Relaxed point defects in MgAl2O4 (P4122)

Each is one defect in a periodic cell, named by the atoms that it adds and removes. Nearby atoms may have rearranged, and its site needn't be the most stable one. Unless it was free, the lattice is the bulk crystal's, which may come from another functional.

Mg in place of one O atom (Al32Mg17O63, charge -2), loosely relaxed in r2SCAN:
112
Lattice="5.6933 5.6933 -8.006 5.6933 -5.6933 -8.006 -5.6933 5.6933 -8.006" pbc="T T T"
Mg 4.271 5.726 -22.015
O 4.199 2.925 -20.113
Mg 5.686 4.301 -20.009
O 4.174 5.638 -19.965
O 7.191 2.912 -19.942
Al 4.234 7.139 -18.996
Al 7.08 2.787 -18.056
O 2.781 4.177 -18.128
O 8.536 1.454 -18.007
O 5.754 4.168 -18.005
O 2.781 1.505 -17.899
O 2.781 7.179 -17.914
Al 4.252 4.243 -17.048
O 7.108 2.4 -16.334
Mg 5.647 1.119 -16.179
O 9.894 0.075 -16.063
Al 8.521 1.364 -16.064
O 1.499 2.808 -16.113
O 4.176 5.744 -16.07
O 1.5 8.504 -16.112
Al 2.828 1.424 -16.021
O 4.218 2.741 -15.999
O 1.5 5.763 -15.996
Mg 0.019 7.124 -16.025
Al 2.846 7.084 -16.007
O 1.477 0.086 -15.937
Mg 6.027 3.227 -15.028
Al 1.381 4.266 -15.043
Al 1.433 9.946 -15.013
O 2.842 1.503 -14.091
O 8.592 1.513 -14.126
O -0.066 4.195 -14.06
O 2.869 7.195 -14.117
Mg 4.273 0.025 -13.992
O -0.082 1.533 -13.964
O 5.677 1.457 -14.042
Mg 4.384 5.621 -14.021
Mg -1.324 5.769 -13.977
O -0.004 7.256 -13.984
Al -1.373 8.586 -14.022
O -0.062 9.92 -14.045
O 2.868 -1.481 -13.91
O 8.604 -1.464 -13.917
O 2.687 4.208 -13.862
Al 4.002 2.907 -13.802
Al 7.162 1.437 -13.029
Al 1.393 1.472 -12.974
Al 1.467 7.142 -13.003
O 4.154 -2.763 -12.099
O 7.195 -0.079 -12.061
O -1.498 2.878 -12.064
Mg 5.708 4.285 -12.11
Al 2.84 -1.4 -11.986
Mg 5.691 -1.442 -12.035
Al 8.527 -1.434 -12.033
O 4.18 -0.062 -11.961
O 1.502 -0.047 -12.045
O 4.058 2.854 -11.975
Al -2.821 4.323 -11.955
Mg -0.019 4.286 -12.005
Al 2.814 4.341 -11.972
O 1.48 5.646 -12.04
O 4.168 5.637 -11.96
O 7.192 -2.839 -11.944
O 1.45 2.909 -11.887
O 7.201 2.872 -11.925
O -1.476 5.648 -11.929
Al 4.243 1.421 -10.966
Al -1.506 7.157 -11.038
O 0.019 7.137 -10.164
O 2.775 -1.513 -10.104
O 5.77 1.496 -10.056
O -2.897 4.143 -10.065
O 2.772 4.218 -10.102
O 5.744 -4.18 -10.03
Al 7.083 -2.874 -10.044
O 5.735 -1.52 -9.972
Mg 1.409 0.01 -10.001
Mg 7.09 -0.015 -10.02
O 0.045 1.521 -10.044
Al 7.088 2.842 -10.03
Al 1.391 2.859 -9.996
O 0.045 4.193 -9.954
O 5.745 4.165 -9.977
Mg 1.421 5.692 -10.039
O 2.814 1.566 -9.936
Mg -4.312 5.666 -9.926
Al 4.24 4.286 -9.052
Al 4.204 -1.437 -8.994
Al -1.464 4.204 -9.015
O 4.234 0.094 -8.07
O 1.628 0.336 -8.141
O 1.519 2.865 -8.112
Mg 5.666 -4.242 -8.001
Mg 0.019 1.444 -7.972
Al 2.919 1.536 -8.044
O 4.252 2.867 -7.955
O 1.54 5.634 -8
O -1.6 5.696 -8.038
O 4.153 -2.889 -7.917
O -1.541 2.794 -7.923
Al 1.442 4.221 -6.966
Al 1.661 -0.642 -6.638
O 3.046 1.616 -6.153
O -0.098 4.234 -6.061
Al 4.258 -2.807 -6.002
O -0.2 1.654 -5.963
Al -1.47 2.88 -6.013
O 3.12 -1.41 -5.773
Al 1.377 1.233 -5.095
O 1.558 -0.087 -3.797
Al -1.417 1.459 -3.039

Mg in place of one O atom (Al32Mg17O63, charge -4), loosely relaxed in r2SCAN:
112
Lattice="5.6933 5.6933 -8.006 5.6933 -5.6933 -8.006 -5.6933 5.6933 -8.006" pbc="T T T"
Mg 4.253 5.681 -21.968
O 7.163 2.888 -19.955
Mg 5.641 4.273 -19.954
O 4.126 5.601 -19.944
Al 4.213 7.087 -18.977
O 2.582 4.107 -18.171
O 8.517 1.464 -17.983
Al 7.11 2.827 -18.008
O 5.822 4.183 -17.993
O 2.773 1.453 -17.881
O 2.769 7.166 -17.888
Al 5.111 4.28 -16.338
O 7.141 2.438 -16.222
Mg 5.643 1.256 -16.09
O 1.475 2.76 -16.074
O 1.512 8.518 -16.094
O 4.131 0.024 -16.028
O 9.874 0.04 -16.026
Al 8.525 1.33 -16.035
Al 2.833 1.443 -16.012
O 4.224 5.846 -16.033
Al 2.861 7.052 -15.987
Mg 0.057 7.19 -15.991
O 1.483 0.062 -15.931
O 4.203 2.69 -15.876
O 1.497 5.78 -15.942
Al 1.4 4.246 -15.056
Al 1.427 9.947 -14.987
Mg 6.695 3.215 -14.415
O 2.874 1.497 -14.075
O -0.108 4.185 -14.09
O 2.869 7.221 -14.111
Mg 4.282 0.026 -13.98
O 8.518 1.428 -14.043
Al -1.445 2.809 -13.969
Mg 4.563 5.612 -14.034
O -0.065 7.226 -13.969
Al -1.405 8.566 -13.988
O -0.069 9.893 -14.013
O 2.872 -1.481 -13.909
O 8.574 -1.477 -13.868
O -0.089 1.486 -13.928
O 5.735 1.456 -13.939
Al 4.174 2.906 -13.943
O 2.788 4.203 -13.922
Al 1.42 1.483 -12.995
Al 1.439 7.141 -13.025
Al 7.167 1.27 -12.867
O 1.481 -0.049 -12.096
O 1.482 5.643 -12.073
O -1.521 8.584 -12.1
Al 2.817 -1.416 -12.014
O 7.122 -0.189 -11.984
O 4.172 -0.066 -11.977
O -1.474 2.845 -12.023
O 4.096 2.868 -12.045
Mg -0.037 4.31 -12.046
Al 2.833 4.337 -12.045
Mg 5.665 4.261 -11.99
O -1.527 5.647 -11.976
O 4.183 5.658 -11.979
Mg 5.641 -1.509 -11.941
Al 8.459 -1.531 -11.939
O 7.187 2.8 -11.892
O 1.463 2.952 -11.943
Al -2.836 4.271 -11.948
Al 4.285 1.43 -11.008
Al -1.517 7.156 -11.008
O 2.745 -1.51 -10.199
O 2.788 4.274 -10.154
Mg 1.432 0.069 -10.117
O 5.795 1.509 -10.068
O 0.04 1.592 -10.119
O -2.904 4.145 -10.071
O 0.016 7.163 -10.12
O 5.728 -4.239 -10.012
Al 7.026 -2.867 -10.025
O 2.851 1.68 -10.033
Al 7.107 2.811 -10.001
Al 1.396 2.909 -10.047
O 0.031 4.238 -9.997
O 5.756 4.164 -9.957
Mg -4.297 5.676 -9.952
Mg 1.398 5.72 -10.041
O 5.578 -1.569 -9.864
Mg 7.027 -0.114 -9.932
Al 4.228 4.31 -9.062
Al -1.46 4.255 -9.023
Al 3.885 -1.378 -8.73
O 1.529 0.694 -8.364
O 4.287 0.34 -8.173
O 1.54 3.021 -8.166
Al 2.957 1.669 -8.132
Mg 5.668 -4.282 -7.983
Mg -0.041 1.614 -8.042
O 1.509 5.672 -7.985
O -1.56 2.858 -7.925
O 4.261 2.948 -7.928
O 4.161 -3.045 -7.831
Al 1.78 -0.576 -7.259
Al 1.434 4.268 -6.936
O 2.968 1.632 -6.188
Mg 4.208 -0.005 -6.09
O -0.147 1.66 -6.02
Al -1.459 2.871 -6.007
O -0.106 4.234 -6.032
O 2.936 -1.673 -5.7
Al 1.402 1.105 -5.222
O -1.56 2.896 -4.117
O 1.425 2.736 -3.975
O 1.534 -0.137 -3.861
Al -1.428 1.471 -3.017

Mg in place of one O atom (Al32Mg17O63, charge +3, atomic moments summing to 0.3 μB), loosely relaxed in r2SCAN:
112
Lattice="5.6933 5.6933 -8.006 5.6933 -5.6933 -8.006 -5.6933 5.6933 -8.006" pbc="T T T"
Mg 4.28 5.69 -22.018
Mg 5.67 4.285 -20.025
O 4.175 5.625 -19.962
O 7.176 2.913 -19.901
Al 4.24 7.129 -18.989
O 2.728 4.19 -18.199
O 5.745 1.533 -18.018
Al 7.082 2.826 -18.037
O 2.792 1.523 -17.905
O 8.467 1.52 -17.888
O 5.727 4.194 -17.881
O 2.8 7.174 -17.892
Al 4.084 4.248 -17.148
O 9.869 0.088 -16.057
O 1.508 2.808 -16.124
O 7.22 2.898 -16.076
O 1.483 8.479 -16.103
O 1.478 0.058 -15.977
O 4.156 0.085 -16.046
Al 2.792 1.367 -16.018
Mg 5.666 1.391 -15.999
Al 8.522 1.363 -15.999
O 4.258 5.644 -15.994
O 1.518 5.734 -15.986
Mg 0.003 7.085 -16.001
Al 2.808 7.119 -16.001
O 7.176 0.088 -15.935
O 4.248 2.911 -15.875
Mg 5.851 4.271 -15.516
Al 1.432 4.239 -15.005
Al 1.422 9.934 -15.017
O 2.842 1.482 -14.11
O 8.611 1.543 -14.123
O 2.847 7.216 -14.101
O -0.08 9.875 -14.058
Mg 4.267 -0.009 -14.012
O -0.073 1.511 -13.982
O 5.586 1.616 -13.969
O -0.04 4.176 -14.011
O -0.063 7.203 -13.972
Al -1.405 8.539 -14.011
Al -1.349 2.826 -13.895
Al 4.105 2.771 -13.916
O 2.862 4.179 -13.872
Mg -1.337 5.728 -13.882
Mg 4.125 5.763 -13.896
Al 1.406 1.44 -12.985
Al 7.138 1.495 -13.042
Al 1.42 7.15 -12.984
Mg 5.712 -1.415 -12.083
Al 8.513 -1.41 -12.075
O 7.194 -0.043 -12.131
O 4.151 2.893 -12.07
O -1.508 8.586 -12.102
O 7.194 -2.831 -11.973
Al 2.823 -1.403 -12.04
O 1.487 -0.072 -12.044
O 4.168 -0.071 -11.953
O -1.497 2.885 -12.047
Al -2.857 4.287 -11.983
O 1.494 5.643 -12.018
O 1.487 2.882 -11.881
O 7.176 2.909 -11.914
Mg -0.008 4.284 -11.947
Al 2.806 4.287 -11.947
Mg 5.656 4.271 -11.932
O -1.512 5.628 -11.902
O 4.156 5.615 -11.924
Al 4.227 1.437 -10.984
Al -1.453 7.148 -10.99
Al 4.221 7.14 -10.995
Al 7.105 -2.873 -10.072
O 2.787 -1.496 -10.064
O 5.848 -1.5 -10.083
Mg 7.11 0.033 -10.079
O -2.924 4.183 -10.087
O 2.771 4.183 -10.059
O 5.729 -4.155 -10.039
Mg 1.39 0.028 -10.047
O 0.051 1.495 -10.012
O 5.732 1.482 -10.028
Al 1.382 2.847 -9.98
Al 7.082 2.849 -9.988
Mg 1.382 5.692 -9.979
O 2.786 1.487 -9.875
O 0.052 4.181 -9.916
O 5.737 4.174 -9.938
Al 4.389 -1.458 -9.242
Al -1.477 4.246 -8.993
Al 4.236 4.243 -8.984
O 1.487 2.781 -8.074
Mg 5.687 -4.277 -8.008
O 4.062 -0.117 -8.037
Mg -0.023 1.446 -7.991
Al 2.824 1.465 -7.988
O 4.084 -2.737 -7.942
O 1.525 -0.031 -7.94
O -1.536 2.776 -7.904
O 4.187 2.76 -7.912
Al 2.674 -1.407 -7.556
Al 1.431 4.248 -7.001
O 2.904 1.467 -6.112
O -0.093 4.178 -6.076
O -0.107 1.459 -5.964
Al -1.436 2.854 -6.008
O 3.026 -1.495 -5.854
O -2.817 4.192 -5.916
O 2.898 4.179 -5.941
Al 1.433 1.4 -5.034
O 1.473 -0.098 -4.06
O -1.531 2.898 -4.088
Mg 1.381 -0.006 -2.001

Mg in place of one O atom (Al32Mg17O63, charge -1, atomic moments summing to 0.5 μB), loosely relaxed in r2SCAN:
112
Lattice="5.6933 5.6933 -8.006 5.6933 -5.6933 -8.006 -5.6933 5.6933 -8.006" pbc="T T T"
Mg 5.685 4.293 -20.012
O 4.168 5.629 -19.969
O 7.192 2.91 -19.932
Al 4.234 7.135 -19.004
O 2.772 4.175 -18.134
O 8.518 1.467 -17.985
Al 7.085 2.807 -18.038
O 5.751 4.177 -17.989
O 2.783 1.503 -17.909
O 2.783 7.181 -17.917
Al 4.229 4.245 -17.064
O 7.127 2.5 -16.277
Mg 5.656 1.171 -16.153
O 9.884 0.076 -16.063
O 1.503 2.803 -16.121
O 4.183 5.734 -16.069
O 1.506 8.501 -16.112
O 1.483 0.081 -15.953
Al 2.831 1.416 -16.024
Al 8.52 1.383 -16.05
O 4.223 2.764 -15.987
O 1.501 5.758 -15.995
Mg 0.022 7.124 -16.024
Al 2.845 7.083 -16.009
Mg 6.019 3.298 -14.97
Al 1.387 4.258 -15.044
Al 1.437 9.947 -15.014
O 2.844 1.498 -14.095
O 8.589 1.516 -14.117
O -0.06 4.188 -14.056
O 2.881 7.186 -14.115
Mg 4.279 0.019 -14
Mg 9.963 0.021 -14.015
O -0.086 1.526 -13.968
O 5.681 1.482 -14.028
Al -1.424 2.877 -14.007
Mg 4.345 5.616 -14.021
Mg -1.296 5.754 -13.975
O -0.011 7.252 -13.982
Al -1.376 8.577 -14.021
O -0.063 9.911 -14.049
O 8.595 -1.484 -13.92
O 2.701 4.205 -13.865
Al 4.003 2.893 -13.815
Al 7.165 1.423 -13.012
Al 1.392 1.464 -12.982
Al 1.468 7.146 -13.001
O 4.16 -2.775 -12.103
O 1.499 -0.053 -12.05
O 7.193 -0.088 -12.059
O -1.501 2.881 -12.07
Mg 5.679 4.262 -12.087
O -1.504 8.606 -12.109
O 7.19 -2.846 -11.951
Al 2.839 -1.402 -11.997
Mg 5.687 -1.44 -12.028
Al 8.525 -1.433 -12.032
O 4.184 -0.065 -11.968
O 4.063 2.857 -11.986
Al -2.823 4.309 -11.963
Mg -0.016 4.283 -12.002
Al 2.809 4.333 -11.973
O 1.482 5.647 -12.04
O 4.17 5.632 -11.966
O 1.452 2.906 -11.893
O 7.198 2.879 -11.932
O -1.486 5.643 -11.935
Al 4.243 1.419 -10.976
Al -1.486 7.151 -11.028
O 2.781 -1.506 -10.108
O 0.045 1.522 -10.051
O 5.766 1.494 -10.057
O -2.903 4.153 -10.078
O 2.772 4.217 -10.102
O 0.033 7.152 -10.136
O 5.743 -4.182 -10.045
Al 7.08 -2.87 -10.041
O 5.736 -1.52 -9.969
Mg 1.409 0.015 -10.02
Mg 7.089 -0.015 -10.02
Al 7.087 2.84 -10.024
Al 1.39 2.858 -10.003
O 0.044 4.192 -9.953
O 5.743 4.166 -9.982
Mg 1.418 5.692 -10.035
O 2.812 1.56 -9.943
Al 4.209 -1.44 -8.997
Al -1.467 4.209 -9.013
Al 4.238 4.282 -9.045
O 4.223 0.093 -8.059
O 1.619 0.297 -8.14
Al 2.914 1.528 -8.068
O 1.516 2.852 -8.113
Mg 5.669 -4.256 -8.007
Mg 0.011 1.436 -7.991
O -1.581 5.708 -8.042
O 1.531 5.667 -7.997
O 4.163 -2.888 -7.915
O -1.53 2.786 -7.922
O 4.237 2.852 -7.944
Al 1.441 4.231 -6.985
Al 1.712 -0.575 -6.611
O 3.007 1.575 -6.141
O -0.089 4.218 -6.061
O -0.169 1.612 -5.955
Al -1.455 2.865 -6.012
O -2.816 4.201 -5.909
O 3.101 -1.419 -5.802
Al 1.396 1.307 -5.062
O 1.533 -0.081 -3.859
Al -1.435 1.454 -3.029
Mg 1.381 -0.023 -1.946

Mg in place of one O atom (Al32Mg17O63, charge -3, atomic moments summing to 0.5 μB), loosely relaxed in r2SCAN:
112
Lattice="5.6933 5.6933 -8.006 5.6933 -5.6933 -8.006 -5.6933 5.6933 -8.006" pbc="T T T"
Mg 4.246 5.678 -21.979
Mg 5.66 4.285 -19.985
O 7.177 2.908 -19.925
Al 2.824 4.186 -19.93
O 4.141 5.616 -19.947
Al 4.214 7.101 -18.946
O 2.785 4.139 -18.063
O 8.549 1.437 -18.006
Al 7.084 2.825 -18.019
O 5.779 4.161 -18.016
O 2.695 7.245 -17.959
O 2.783 1.467 -17.88
Mg 1.423 5.628 -17.943
Al 4.546 4.331 -16.662
O 7.26 2.499 -16.264
O 3.986 6.008 -16.224
Mg 5.694 1.326 -16.056
Al 8.578 1.288 -16.13
O 1.479 2.782 -16.093
O 1.414 8.535 -16.119
O 1.481 0.058 -15.957
O 4.163 0.052 -16.04
Mg 0.001 1.411 -16.005
Al 2.837 1.412 -15.977
Al 2.737 7.216 -16.037
O 4.163 2.664 -15.929
O 1.426 5.795 -15.946
Al 1.467 4.255 -15.044
Al 1.401 9.959 -14.992
Al 6.232 4.975 -14.868
Mg 7.438 3.097 -14.476
O 2.866 1.493 -14.091
O 8.544 1.475 -14.056
Al 4.505 3.04 -14.097
O 2.781 7.321 -14.124
O 5.588 -1.38 -14.042
Mg 4.265 0.087 -13.97
O 5.75 1.424 -13.969
O 0.015 4.168 -14.043
Mg -1.419 5.685 -14.007
Mg 4.127 5.861 -14.008
O -0.098 7.215 -13.97
O -0.097 9.875 -14.028
O 8.564 -1.503 -13.883
O 2.843 -1.43 -13.894
O -0.055 1.464 -13.947
Al -1.277 2.836 -13.932
O 2.863 4.234 -13.936
Al 1.47 1.457 -12.992
Al 1.392 7.159 -12.997
Al 7.126 1.278 -12.856
Mg 5.768 4.353 -12.181
O 4.129 -2.752 -12.096
O 4.178 2.894 -12.088
O 1.52 5.638 -12.076
O -1.511 8.575 -12.098
Mg 5.683 -1.488 -11.993
Al 2.826 -1.384 -11.971
O 1.492 -0.052 -12.031
O -1.414 2.839 -12.015
Al -2.763 4.288 -11.954
Mg 0.03 4.294 -12.006
Al 2.887 4.273 -12.046
O 4.174 5.663 -11.983
O 7.169 -2.882 -11.916
O 7.18 -0.18 -11.95
O 4.177 -0.062 -11.942
O 7.244 2.832 -11.932
O 1.511 2.911 -11.918
O -1.441 5.639 -11.921
Al 4.234 1.467 -11.02
Al -1.49 7.15 -10.986
O 2.785 -1.517 -10.086
O 5.739 1.494 -10.063
O 0.055 1.552 -10.067
Al 7.051 2.851 -10.054
O -2.898 4.169 -10.08
O 2.8 4.205 -10.134
Mg 1.417 5.691 -10.053
O 0.053 7.164 -10.1
O 5.744 -4.201 -10.029
Al 7.124 -2.874 -10.017
Mg 1.385 0.012 -10
Al 1.411 2.863 -10.014
O 0.066 4.207 -9.971
O 5.739 4.179 -10.007
Mg -4.292 5.677 -9.975
O 5.714 -1.545 -9.927
O 2.808 1.555 -9.943
Al 4.203 -1.47 -8.964
Al 4.239 4.232 -9.05
Al -1.453 4.295 -9.036
O 1.482 0.306 -8.12
O 1.495 2.878 -8.122
O 4.163 0.06 -8.05
Al 2.82 1.442 -8.019
Mg 5.634 1.412 -8.019
Mg -0.089 1.552 -8.038
O 1.551 5.665 -8.009
O 4.215 5.717 -8.039
O 4.181 -2.943 -7.869
O 4.176 2.818 -7.923
O -1.609 2.92 -7.928
Al 1.416 4.238 -6.965
O 2.906 1.513 -6.125
O -0.198 1.813 -6.003
Al 4.233 2.835 -5.988
Al -1.492 2.992 -6.034
O 3.182 -1.574 -5.739
Al 1.303 1.128 -5.198
O 1.635 -0.088 -3.877
Al -1.41 1.465 -3.046

Al in place of one O atom (Al33Mg16O63, charge +1), loosely relaxed in r2SCAN:
112
Lattice="5.6933 5.6933 -8.006 5.6933 -5.6933 -8.006 -5.6933 5.6933 -8.006" pbc="T T T"
Mg 4.296 5.697 -22.026
Al 2.865 4.284 -20.03
Mg 5.705 4.288 -20.02
O 4.196 5.64 -19.973
O 7.219 2.916 -19.931
O 5.759 1.516 -18.082
Al 7.127 2.837 -18.056
O 2.816 4.19 -18.127
O 8.516 1.487 -17.951
O 5.793 4.195 -17.99
Mg 1.433 5.702 -18.025
O 2.813 1.51 -17.913
O 2.8 7.201 -17.911
Al 4.273 4.272 -17.07
O 7.274 2.736 -16.201
O 9.904 0.076 -16.06
Mg 5.699 1.277 -16.113
O 1.551 2.812 -16.103
O 1.515 8.503 -16.103
O 7.23 0.048 -15.971
O 1.516 0.071 -15.981
O 4.164 0.056 -16.038
Mg 0.018 1.418 -16.019
Al 2.845 1.393 -16.026
Al 8.576 1.388 -16.042
O 4.316 2.816 -15.958
O 4.18 5.72 -16.022
O 1.503 5.77 -15.986
Mg 0.016 7.119 -16.009
Al 2.843 7.102 -16.001
Al 1.362 4.278 -15.042
Al 5.648 3.361 -14.623
O 2.806 1.469 -14.071
O 5.763 1.548 -14.055
O 8.631 1.521 -14.127
O 2.885 7.2 -14.093
O -0.051 9.89 -14.055
Mg 4.319 0.016 -14.005
O -0.072 1.515 -13.976
Al -1.373 2.853 -14.001
O -0.074 4.19 -14.039
Mg -1.351 5.731 -13.983
Mg 4.204 5.664 -13.972
O -0.047 7.223 -13.97
Al -1.392 8.553 -14.009
O 2.632 4.27 -13.794
Al 3.721 2.891 -13.623
Al 7.227 1.437 -13.009
Al 1.445 7.158 -12.997
Al 1.348 1.436 -12.943
O 7.224 -0.067 -12.064
O -1.517 2.887 -12.089
O -1.487 8.6 -12.109
Al 2.864 -1.398 -12.023
Mg 5.718 -1.415 -12.025
O 1.515 -0.066 -12.039
O 4.209 -0.04 -11.972
Mg 5.614 4.243 -11.969
Mg -0.039 4.296 -11.981
O -1.529 5.646 -11.95
O 1.443 5.685 -11.982
O 7.221 -2.811 -11.931
O 1.441 2.904 -11.872
O 4.021 2.888 -11.883
O 7.175 2.899 -11.939
Al 2.748 4.4 -11.868
O 4.147 5.63 -11.937
Al -1.45 1.451 -10.995
Al -1.445 7.154 -11.02
Al 4.237 1.407 -10.921
O 5.777 -4.17 -10.056
O 2.835 -1.491 -10.112
O -2.913 4.185 -10.11
Al 7.129 -2.849 -10.027
O 5.805 -1.506 -9.987
Mg 1.424 0.025 -10.032
O 0.048 1.506 -10.033
O 5.771 1.503 -10.037
Al 1.371 2.853 -9.969
Al 7.098 2.851 -10.001
O 2.745 4.229 -10.033
O 5.746 4.181 -9.957
Mg 1.384 5.705 -9.981
O 2.789 1.533 -9.896
O 0.035 4.195 -9.935
Al 4.306 -1.444 -9.053
Al -1.478 4.223 -8.999
Al 4.242 4.261 -8.999
O 4.199 0.048 -8.057
O 1.604 0.171 -8.065
O 1.498 2.812 -8.081
Mg 0.012 1.377 -7.983
Al 2.874 1.472 -8.021
O 4.21 -2.867 -7.931
O -1.505 2.777 -7.902
O 4.203 2.81 -7.912
Al 1.88 -1.319 -7.209
Al 1.462 4.244 -6.997
Al -4.234 4.259 -7.004
O 2.912 1.508 -6.105
O -0.054 4.189 -6.052
O -0.082 1.47 -5.95
Al -1.4 2.842 -6.004
O 3.056 -1.468 -5.898
O -2.779 4.204 -5.913
O 2.916 4.197 -5.915
Al 1.448 1.421 -5.021
O 1.47 -0.098 -4.07
O -1.487 2.909 -4.103
Al 2.836 -1.398 -4.02
Al -1.426 1.467 -3.006
Mg 1.4 -0.003 -2.017

Al in place of one O atom (Al33Mg16O63, charge +3), loosely relaxed in r2SCAN:
112
Lattice="5.6933 5.6933 -8.006 5.6933 -5.6933 -8.006 -5.6933 5.6933 -8.006" pbc="T T T"
Mg 4.283 5.69 -22.02
Mg 5.675 4.287 -20.049
O 4.174 5.629 -19.972
O 7.181 2.905 -19.919
Al 4.241 7.127 -18.99
O 2.745 4.189 -18.192
Al 7.057 2.838 -18.052
O 5.741 1.531 -18.017
O 5.735 4.191 -17.982
O 2.793 1.522 -17.901
O 8.445 1.539 -17.866
O 2.808 7.17 -17.881
Al 4.144 4.235 -17.184
O 9.877 0.084 -16.064
O 1.519 2.808 -16.122
O 1.473 8.489 -16.108
O 1.472 0.058 -15.977
O 4.152 0.081 -16.048
Al 8.532 1.339 -15.997
Al 2.788 1.356 -16.016
Mg 5.663 1.382 -15.994
O 7.115 2.976 -16.038
O 4.349 5.583 -15.996
O 1.535 5.741 -15.982
Mg 0.003 7.084 -16.006
Al 2.787 7.149 -15.995
O 7.178 0.088 -15.939
O 4.313 2.933 -15.906
Al 5.819 4.286 -15.301
Al 1.448 4.24 -15.003
Al 1.422 9.938 -15.017
O 2.869 1.512 -14.124
O 8.607 1.542 -14.132
O 2.857 7.206 -14.107
O -0.082 9.874 -14.066
Mg 4.265 -0.002 -14.006
O -0.07 1.517 -13.99
O 5.588 1.558 -13.963
O -0.041 4.177 -14.028
O -0.065 7.199 -13.982
Al -1.406 8.541 -14.014
Al -1.348 2.828 -13.891
Al 4.172 2.814 -13.917
O 2.854 4.181 -13.866
Mg -1.341 5.726 -13.879
Mg 4.149 5.747 -13.882
Al 1.425 1.453 -13.003
Al 7.134 1.484 -13.041
Al 1.422 7.142 -12.993
Mg 5.71 -1.412 -12.075
Al 8.516 -1.41 -12.074
O 1.494 -0.064 -12.066
O 7.199 -0.049 -12.12
O 4.153 2.891 -12.064
O -1.511 8.579 -12.111
O 7.194 -2.825 -11.964
Al 2.82 -1.404 -12.043
O -1.49 2.883 -12.045
Al -2.852 4.287 -11.979
Mg -0.002 4.283 -11.953
Mg 5.679 4.276 -12.015
O 1.493 5.643 -12.017
O 4.163 -0.077 -11.94
O 1.487 2.879 -11.88
O 7.189 2.898 -11.915
Al 2.811 4.282 -11.949
O -1.503 5.626 -11.902
O 4.151 5.621 -11.908
Al 4.224 1.439 -10.985
Al -1.456 7.145 -10.991
Al 4.212 7.143 -10.985
Al 7.11 -2.868 -10.062
O 2.767 -1.496 -10.066
O 5.843 -1.495 -10.062
Mg 1.372 0.02 -10.061
Mg 7.121 0.029 -10.071
O -2.925 4.181 -10.087
O 2.766 4.179 -10.057
O 5.723 -4.147 -10.033
O 0.049 1.492 -10.008
O 5.73 1.476 -10.024
Al 1.375 2.846 -9.984
Al 7.073 2.852 -10.002
O 5.736 4.172 -9.968
Mg 1.377 5.692 -9.983
O 2.773 1.473 -9.865
O 0.049 4.179 -9.915
Al 4.363 -1.454 -9.246
Al -1.48 4.244 -8.996
Al 4.244 4.242 -9.005
O 1.484 2.772 -8.072
Mg 5.69 -4.272 -8.01
O 4.012 -0.114 -8.037
Mg -0.03 1.446 -7.986
Al 2.834 1.486 -7.991
O 4.039 -2.737 -7.946
O 1.427 -0.109 -7.903
O -1.54 2.771 -7.904
O 4.192 2.764 -7.918
Al 2.652 -1.416 -7.539
Al 1.424 4.247 -6.998
O 2.895 1.463 -6.126
O -0.095 4.18 -6.073
O -0.106 1.482 -5.958
Al -1.431 2.853 -6.002
O -2.815 4.19 -5.92
O 2.896 4.178 -5.946
O 3.036 -1.496 -5.846
Al 1.43 1.406 -5.028
O 1.494 -0.084 -4.05
O -1.534 2.9 -4.08
Mg 1.372 -0.007 -2.009
